Relaxed structures from a DFT study of cyclo[CH(CH2CH3)CH2CH2CH2CH2CH2] adsorbed on Mo(321)

They can include metastable forms and reference structures, such as a clean host or a free molecule. Learned potentials proposed many of the starting structures, and made any amorphous part.

A slab (C8H16Mo66), relaxed in rev-vdW-DF2 with the first 30 atoms held:
90
Lattice="9.9571 0 0 -1.9914 11.1768 0 0 0 27.5" pbc="T T F"
Mo 0 0 6
Mo 7.966 1.863 6
Mo 5.974 3.726 6
Mo 3.983 5.588 6
Mo 1.991 7.451 6
Mo 0 9.314 6
Mo 2.987 0.532 6.841
Mo 0.996 2.395 6.841
Mo 8.961 4.258 6.841
Mo 6.97 6.121 6.841
Mo 4.978 7.983 6.841
Mo 2.987 9.846 6.841
Mo 5.974 1.065 7.683
Mo 3.983 2.927 7.683
Mo 1.991 4.79 7.683
Mo 0 6.653 7.683
Mo 7.966 8.516 7.683
Mo 5.974 10.379 7.683
Mo 8.961 1.597 8.525
Mo 6.97 3.46 8.525
Mo 4.978 5.322 8.525
Mo 2.987 7.185 8.525
Mo 0.996 9.048 8.525
Mo -0.996 10.911 8.525
Mo 3.983 0.266 9.366
Mo 1.991 2.129 9.366
Mo 0 3.992 9.366
Mo 7.966 5.854 9.366
Mo 5.974 7.717 9.366
Mo 3.983 9.58 9.366
Mo 6.992 0.79 10.216
Mo 5 2.652 10.217
Mo 3.009 4.512 10.216
Mo 1.017 6.375 10.217
Mo -0.973 8.24 10.218
Mo 6.992 10.104 10.217
Mo 0.041 1.306 11.07
Mo 8.006 3.167 11.07
Mo 6.014 5.029 11.069
Mo 4.021 6.89 11.069
Mo 2.03 8.754 11.068
Mo 0.038 10.619 11.068
Mo 3.024 1.842 11.907
Mo 1.038 3.702 11.907
Mo -0.964 5.565 11.897
Mo 7.005 7.432 11.903
Mo 5.014 9.295 11.908
Mo 3.025 11.156 11.905
Mo 7.996 0.519 12.774
Mo 6.005 2.379 12.775
Mo 4.009 4.24 12.781
Mo 2.013 6.101 12.764
Mo 0.023 7.969 12.765
Mo 7.991 9.834 12.771
Mo 0.972 1.09 13.489
Mo 8.942 2.95 13.486
Mo 6.94 4.815 13.481
Mo 4.949 6.673 13.479
Mo 2.954 8.535 13.482
Mo 0.965 10.396 13.481
Mo 3.97 1.564 14.227
Mo 2.01 3.418 14.248
Mo -0.015 5.279 14.213
Mo 7.941 7.167 14.22
Mo 5.942 9.032 14.221
Mo 3.962 10.885 14.226
H 1.685 7.295 15.914
H 2.263 4.884 16.092
H -0.838 7.948 16.201
H -0.124 5.458 16.487
H 4.302 6.13 16.721
H 0.98 9.453 16.856
H 4.574 4.408 17.017
C 1.79 7.451 17.011
C 2.488 5.002 17.19
H 2.824 7.794 17.171
C 3.98 5.277 17.339
C -0.645 8.082 17.297
C 0.806 8.537 17.448
C 0.086 5.686 17.572
H -1.345 8.864 17.631
H 2.224 4.045 17.672
C 1.553 6.104 17.706
H 8.02 6.417 17.842
C -0.904 6.76 18.016
H -0.099 4.729 18.089
H 4.235 5.499 18.388
H 0.99 8.804 18.506
H 1.756 6.233 18.791
H -0.799 6.913 19.106

A slab (C8H16Mo66), relaxed in rev-vdW-DF2 with the first 30 atoms held:
90
Lattice="9.9571 0 0 -1.9914 11.1768 0 0 0 27.5" pbc="T T F"
Mo 0 0 6
Mo 7.966 1.863 6
Mo 5.974 3.726 6
Mo 3.983 5.588 6
Mo 1.991 7.451 6
Mo 0 9.314 6
Mo 2.987 0.532 6.841
Mo 0.996 2.395 6.841
Mo 8.961 4.258 6.841
Mo 6.97 6.121 6.841
Mo 4.978 7.983 6.841
Mo 2.987 9.846 6.841
Mo 5.974 1.065 7.683
Mo 3.983 2.927 7.683
Mo 1.991 4.79 7.683
Mo 0 6.653 7.683
Mo 7.966 8.516 7.683
Mo 5.974 10.379 7.683
Mo 8.961 1.597 8.525
Mo 6.97 3.46 8.525
Mo 4.978 5.322 8.525
Mo 2.987 7.185 8.525
Mo 0.996 9.048 8.525
Mo -0.996 10.911 8.525
Mo 3.983 0.266 9.366
Mo 1.991 2.129 9.366
Mo 0 3.992 9.366
Mo 7.966 5.854 9.366
Mo 5.974 7.717 9.366
Mo 3.983 9.58 9.366
Mo 6.989 0.785 10.217
Mo 4.999 2.649 10.219
Mo 3.01 4.516 10.216
Mo 1.018 6.381 10.216
Mo -0.973 8.243 10.216
Mo 6.992 10.103 10.217
Mo 0.038 1.302 11.069
Mo 8.004 3.161 11.068
Mo 6.012 5.027 11.066
Mo 4.023 6.894 11.068
Mo 2.034 8.759 11.072
Mo 0.044 10.62 11.072
Mo 3.014 1.843 11.883
Mo 1.029 3.708 11.903
Mo -0.959 5.569 11.905
Mo 7.009 7.43 11.9
Mo 5.015 9.293 11.907
Mo 3.023 11.154 11.908
Mo 7.986 0.504 12.785
Mo 5.99 2.373 12.765
Mo 4.004 4.243 12.762
Mo 2.021 6.109 12.771
Mo 0.034 7.97 12.771
Mo 8 9.829 12.775
Mo 0.97 1.087 13.476
Mo 8.924 2.947 13.479
Mo 6.941 4.808 13.477
Mo 4.953 6.664 13.482
Mo 2.971 8.546 13.492
Mo 0.983 10.41 13.488
Mo 3.978 1.566 14.227
Mo 1.938 3.458 14.208
Mo -0.025 5.3 14.226
Mo 7.947 7.157 14.225
Mo 5.976 8.995 14.23
Mo 4.034 10.849 14.275
H 5 2.722 15.705
H 6.89 0.945 15.847
H 5.33 5.055 16.487
H 3.841 1.574 16.598
H 7.237 3.221 16.601
H 3.593 11.058 16.6
C 4.607 2.38 16.712
C 6.421 0.595 16.812
H 3.132 3.971 16.755
H 5.812 10.12 17.125
C 3.986 3.615 17.364
C 5.825 1.844 17.479
C 5.031 4.723 17.501
C 6.86 2.972 17.615
C 5.502 11.051 17.626
H 8.392 0.496 17.744
H 4.593 5.602 18
H 7.729 2.626 18.196
C 6.266 4.229 18.257
H 7.03 5.023 18.29
H 3.578 3.341 18.355
H 5.48 1.553 18.493
H 5.123 10.787 18.626
H 5.993 4.009 19.306

A slab (C8H16Mo66), relaxed in rev-vdW-DF2 with the first 30 atoms held:
90
Lattice="9.9571 0 0 -1.9914 11.1768 0 0 0 27.5" pbc="T T F"
Mo 0 0 6
Mo 7.966 1.863 6
Mo 5.974 3.726 6
Mo 3.983 5.588 6
Mo 1.991 7.451 6
Mo 0 9.314 6
Mo 2.987 0.532 6.841
Mo 0.996 2.395 6.841
Mo 8.961 4.258 6.841
Mo 6.97 6.121 6.841
Mo 4.978 7.983 6.841
Mo 2.987 9.846 6.841
Mo 5.974 1.065 7.683
Mo 3.983 2.927 7.683
Mo 1.991 4.79 7.683
Mo 0 6.653 7.683
Mo 7.966 8.516 7.683
Mo 5.974 10.379 7.683
Mo 8.961 1.597 8.525
Mo 6.97 3.46 8.525
Mo 4.978 5.322 8.525
Mo 2.987 7.185 8.525
Mo 0.996 9.048 8.525
Mo -0.996 10.911 8.525
Mo 3.983 0.266 9.366
Mo 1.991 2.129 9.366
Mo 0 3.992 9.366
Mo 7.966 5.854 9.366
Mo 5.974 7.717 9.366
Mo 3.983 9.58 9.366
Mo 6.991 0.788 10.218
Mo 4.999 2.648 10.217
Mo 3.012 4.515 10.221
Mo 1.017 6.377 10.216
Mo -0.975 8.242 10.217
Mo 6.993 10.104 10.216
Mo 0.042 1.303 11.068
Mo 8.005 3.164 11.067
Mo 6.016 5.026 11.073
Mo 4.022 6.893 11.069
Mo 2.03 8.754 11.072
Mo 0.042 10.62 11.072
Mo 3.027 1.837 11.899
Mo 1.029 3.707 11.901
Mo -0.958 5.566 11.91
Mo 7.003 7.434 11.904
Mo 5.018 9.292 11.903
Mo 3.02 11.153 11.91
Mo 7.995 0.511 12.776
Mo 5.998 2.372 12.775
Mo 4.003 4.24 12.76
Mo 2.011 6.104 12.781
Mo 0.027 7.97 12.768
Mo 7.997 9.836 12.774
Mo 0.979 1.081 13.484
Mo 8.936 2.944 13.473
Mo 6.946 4.806 13.48
Mo 4.943 6.673 13.482
Mo 2.957 8.529 13.487
Mo 0.973 10.41 13.495
Mo 1.949 3.443 14.198
Mo -0.016 5.295 14.244
Mo 7.938 7.184 14.21
Mo 5.951 9.022 14.23
Mo 3.98 10.864 14.227
Mo 4.021 1.559 14.263
H 4.722 3.005 15.638
H 6.838 4.101 16.06
H 4.632 5.41 16.3
H 8.999 5.367 16.491
H 6.575 1.719 16.67
C 4.613 2.649 16.71
H 4.064 1.682 16.755
H 8.71 2.851 17.002
H 2.832 3.871 16.962
C 6.8 3.824 17.146
C 6.037 2.499 17.242
C 3.833 3.753 17.424
C 4.6 5.075 17.356
C -0.849 4.91 17.506
C 8.25 3.652 17.609
H 0.216 4.695 17.674
H 6.556 5.901 17.749
C 6.035 4.937 17.872
H 4.063 5.86 17.913
H 8.804 5.696 18.214
H 6.006 2.165 18.297
H 3.663 3.459 18.476
H 8.255 3.292 18.655
H 6.027 4.716 18.958

A slab (C8H16Mo66), relaxed in rev-vdW-DF2 with the first 30 atoms held:
90
Lattice="9.9571 0 0 -1.9914 11.1768 0 0 0 27.5" pbc="T T F"
Mo 0 0 6
Mo 7.966 1.863 6
Mo 5.974 3.726 6
Mo 3.983 5.588 6
Mo 1.991 7.451 6
Mo 0 9.314 6
Mo 2.987 0.532 6.841
Mo 0.996 2.395 6.841
Mo 8.961 4.258 6.841
Mo 6.97 6.121 6.841
Mo 4.978 7.983 6.841
Mo 2.987 9.846 6.841
Mo 5.974 1.065 7.683
Mo 3.983 2.927 7.683
Mo 1.991 4.79 7.683
Mo 0 6.653 7.683
Mo 7.966 8.516 7.683
Mo 5.974 10.379 7.683
Mo 8.961 1.597 8.525
Mo 6.97 3.46 8.525
Mo 4.978 5.322 8.525
Mo 2.987 7.185 8.525
Mo 0.996 9.048 8.525
Mo -0.996 10.911 8.525
Mo 3.983 0.266 9.366
Mo 1.991 2.129 9.366
Mo 0 3.992 9.366
Mo 7.966 5.854 9.366
Mo 5.974 7.717 9.366
Mo 3.983 9.58 9.366
Mo 6.989 0.786 10.216
Mo 5.002 2.651 10.22
Mo 3.01 4.516 10.216
Mo 1.018 6.38 10.218
Mo -0.973 8.241 10.216
Mo 6.991 10.103 10.217
Mo 0.038 1.301 11.068
Mo 8.006 3.163 11.07
Mo 6.013 5.03 11.068
Mo 4.023 6.893 11.072
Mo 2.034 8.758 11.073
Mo 0.041 10.617 11.07
Mo 3.015 1.843 11.893
Mo 1.034 3.706 11.909
Mo -0.959 5.569 11.906
Mo 7.01 7.428 11.903
Mo 5.013 9.294 11.909
Mo 3.026 11.152 11.903
Mo 7.986 0.511 12.783
Mo 5.992 2.377 12.757
Mo 4.008 4.245 12.773
Mo 2.02 6.108 12.772
Mo 0.031 7.97 12.775
Mo 7.996 9.828 12.774
Mo 0.962 1.084 13.479
Mo 8.932 2.946 13.481
Mo 6.94 4.807 13.481
Mo 4.952 6.669 13.482
Mo 2.966 8.549 13.493
Mo 0.98 10.401 13.484
Mo 3.937 1.58 14.198
Mo 1.961 3.445 14.226
Mo -0.017 5.299 14.223
Mo 7.948 7.158 14.227
Mo 5.973 9.009 14.227
Mo 4.032 10.869 14.27
H 6.693 1.142 15.671
H 6.307 3.547 16.16
H 4.449 1.945 16.514
H 8.609 2.416 16.577
H 5.885 6.044 16.627
C 6.334 0.833 16.701
H 3.847 11.01 16.674
H 4.103 4.275 16.986
H 8.296 0.036 17.171
C 5.358 1.91 17.168
C 6.003 3.299 17.203
C 7.594 0.788 17.567
C 8.249 2.171 17.597
C 5.497 5.787 17.628
C 4.983 4.35 17.653
H 4.69 6.499 17.858
H 7.779 4.241 18.024
C 7.276 3.261 18.059
H 4.969 1.648 18.171
H 9.143 2.155 18.242
H 6.306 5.954 18.354
H 7.32 0.475 18.591
H 4.626 4.093 18.668
H 6.994 3.085 19.116

A slab (C8H16Mo66), relaxed in rev-vdW-DF2 with the first 30 atoms held:
90
Lattice="9.9571 0 0 -1.9914 11.1768 0 0 0 27.5" pbc="T T F"
Mo 0 0 6
Mo 7.966 1.863 6
Mo 5.974 3.726 6
Mo 3.983 5.588 6
Mo 1.991 7.451 6
Mo 0 9.314 6
Mo 2.987 0.532 6.841
Mo 0.996 2.395 6.841
Mo 8.961 4.258 6.841
Mo 6.97 6.121 6.841
Mo 4.978 7.983 6.841
Mo 2.987 9.846 6.841
Mo 5.974 1.065 7.683
Mo 3.983 2.927 7.683
Mo 1.991 4.79 7.683
Mo 0 6.653 7.683
Mo 7.966 8.516 7.683
Mo 5.974 10.379 7.683
Mo 8.961 1.597 8.525
Mo 6.97 3.46 8.525
Mo 4.978 5.322 8.525
Mo 2.987 7.185 8.525
Mo 0.996 9.048 8.525
Mo -0.996 10.911 8.525
Mo 3.983 0.266 9.366
Mo 1.991 2.129 9.366
Mo 0 3.992 9.366
Mo 7.966 5.854 9.366
Mo 5.974 7.717 9.366
Mo 3.983 9.58 9.366
Mo 6.993 0.79 10.217
Mo 5.002 2.651 10.217
Mo 3.011 4.515 10.22
Mo 1.018 6.377 10.22
Mo -0.975 8.239 10.216
Mo 6.992 10.105 10.215
Mo 0.042 1.304 11.067
Mo 8.007 3.167 11.068
Mo 6.016 5.029 11.072
Mo 4.025 6.891 11.075
Mo 2.03 8.753 11.073
Mo 0.038 10.616 11.07
Mo 3.026 1.837 11.904
Mo 1.037 3.703 11.908
Mo -0.958 5.567 11.91
Mo 7.005 7.434 11.906
Mo 5.014 9.298 11.905
Mo 3.024 11.154 11.904
Mo 7.996 0.52 12.775
Mo 6.003 2.376 12.773
Mo 4.01 4.237 12.772
Mo 2.011 6.1 12.781
Mo 0.022 7.966 12.778
Mo 7.994 9.833 12.77
Mo 0.969 1.083 13.489
Mo 8.945 2.94 13.476
Mo 6.95 4.805 13.475
Mo 4.944 6.68 13.479
Mo 2.947 8.541 13.485
Mo 0.963 10.395 13.488
Mo 3.965 1.562 14.223
Mo 1.998 3.418 14.229
Mo -0.008 5.286 14.232
Mo 7.941 7.192 14.224
Mo 5.944 9.05 14.218
Mo 3.957 10.887 14.227
H 6.576 4.517 15.839
H 4.756 6.222 16.024
H -0.905 5.219 16.363
H 7.128 6.933 16.568
H 3.62 4.084 16.658
H 8.212 2.942 16.808
C 6.487 4.249 16.924
H 2.52 5.462 16.876
H 5.762 3.419 16.952
C 4.617 5.978 17.104
C 3.452 5.005 17.245
C 7.851 3.781 17.428
C 8.875 4.914 17.433
C 7.011 6.598 17.633
H 4.358 6.938 17.585
C 5.958 5.484 17.66
H -0.11 4.576 17.825
H -0.856 6.97 18.1
C 8.368 6.15 18.173
H 6.646 7.487 18.173
H 3.297 4.71 18.296
H 7.744 3.391 18.457
H 5.802 5.203 18.724
H 8.267 5.909 19.248
